Relaxed structures: NbPtPd4

Films of NbPtPd4 with (100) faces were cut to different thicknesses. Each has the bulk's composition, and bare surfaces. Indices refer to the conventional cell of the ordered crystal (Cmmm). On the tetragonal axes of the simpler crystal in which Nb and Pt aren't told apart, (100) is of the type {110}. The in-plane lattice was held at the bulk's, and all atoms relaxed.

The (100) surface of NbPtPd4 (Cmmm), 3.9 Å film, relaxed in r2SCAN:
12
Lattice="3.9741 0 0 0 11.7151 0 0 0 14.9571" pbc="T T F"
Pt 1.987 0 6.289
Pd 0 2.03 6.397
Pd 0 9.685 6.397
Pd 1.987 4.052 6.621
Pd 1.987 7.663 6.621
Nb 0 5.858 7.078
Nb 0 0 7.879
Pd 1.987 1.805 8.336
Pd 1.987 9.91 8.336
Pd 0 3.827 8.56
Pd 0 7.888 8.56
Pt 1.987 5.858 8.669

The (100) surface of NbPtPd4 (Cmmm), 3.9 Å film, relaxed in PBEsol:
12
Lattice="3.948 0 0 0 11.6173 0 0 0 14.9571" pbc="T T F"
Pt 1.974 0 6.369
Pd 0 2 6.43
Pd 0 9.617 6.43
Pd 1.974 3.989 6.611
Pd 1.974 7.628 6.611
Nb 0 5.809 6.985
Nb 0 0 7.972
Pd 1.974 1.82 8.346
Pd 1.974 9.798 8.346
Pd 0 3.809 8.527
Pd 0 7.809 8.527
Pt 1.974 5.809 8.588

The (100) surface of NbPtPd4 (Cmmm), 5.9 Å film, relaxed in r2SCAN:
18
Lattice="3.9741 0 0 0 11.7151 0 0 0 16.9141" pbc="T T F"
Pd 0 1.907 6.533
Pd 1.987 4.055 6.452
Pd 1.987 7.66 6.452
Pd 0 9.808 6.533
Nb 0 5.858 6.617
Pt 1.987 0 6.672
Nb 0 0 8.457
Pd 1.987 2.066 8.457
Pd 0 3.973 8.457
Pt 1.987 5.858 8.457
Pd 0 7.742 8.457
Pd 1.987 9.649 8.457
Pt 1.987 0 10.242
Nb 0 5.858 10.297
Pd 0 1.907 10.381
Pd 0 9.808 10.381
Pd 1.987 4.055 10.462
Pd 1.987 7.66 10.462

The (100) surface of NbPtPd4 (Cmmm), 5.9 Å film, relaxed in PBEsol:
18
Lattice="3.948 0 0 0 11.6173 0 0 0 16.9141" pbc="T T F"
Pd 0 1.901 6.549
Pd 1.974 3.997 6.486
Pd 1.974 7.62 6.486
Pd 0 9.716 6.549
Nb 0 5.809 6.611
Pt 1.974 0 6.663
Nb 0 0 8.457
Pd 1.974 2.027 8.457
Pd 0 3.937 8.457
Pt 1.974 5.809 8.457
Pd 0 7.68 8.457
Pd 1.974 9.591 8.457
Pt 1.974 0 10.251
Nb 0 5.809 10.303
Pd 0 1.901 10.365
Pd 1.974 3.997 10.428
Pd 1.974 7.62 10.428
Pd 0 9.716 10.365

The (100) surface of NbPtPd4 (Cmmm), 7.8 Å film, relaxed in r2SCAN:
24
Lattice="3.9741 0 0 0 11.7151 0 0 0 18.8712" pbc="T T F"
Pt 1.987 0 6.513
Pd 0 1.971 6.472
Pd 1.987 4.068 6.507
Pd 1.987 7.647 6.507
Pd 0 9.744 6.472
Nb 0 5.858 6.723
Nb 0 0 8.215
Pd 1.987 1.983 8.403
Pd 1.987 9.732 8.403
Pd 0 3.974 8.487
Pt 1.987 5.858 8.534
Pd 0 7.741 8.487
Pt 1.987 0 10.337
Pd 0 1.883 10.384
Pd 0 9.832 10.384
Pd 1.987 3.874 10.468
Pd 1.987 7.841 10.468
Nb 0 5.858 10.656
Nb 0 0 12.148
Pd 1.987 1.79 12.364
Pd 0 3.887 12.399
Pt 1.987 5.858 12.358
Pd 0 7.828 12.399
Pd 1.987 9.925 12.364

The (100) surface of NbPtPd4 (Cmmm), 7.8 Å film, relaxed in PBEsol:
24
Lattice="3.948 0 0 0 11.6173 0 0 0 18.8712" pbc="T T F"
Pt 1.974 0 6.544
Pd 0 1.958 6.501
Pd 1.974 4.007 6.539
Pd 1.974 7.61 6.539
Pd 0 9.659 6.501
Nb 0 5.809 6.704
Nb 0 0 8.253
Pd 1.974 1.961 8.418
Pd 1.974 9.657 8.418
Pd 0 3.936 8.492
Pt 1.974 5.809 8.514
Pd 0 7.682 8.492
Pt 1.974 0 10.357
Pd 0 1.873 10.38
Pd 0 9.744 10.38
Pd 1.974 3.848 10.453
Pd 1.974 7.769 10.453
Nb 0 5.809 10.619
Nb 0 0 12.167
Pd 1.974 1.801 12.333
Pt 1.974 5.809 12.327
Pd 1.974 9.816 12.333
Pd 0 3.85 12.37
Pd 0 7.767 12.37
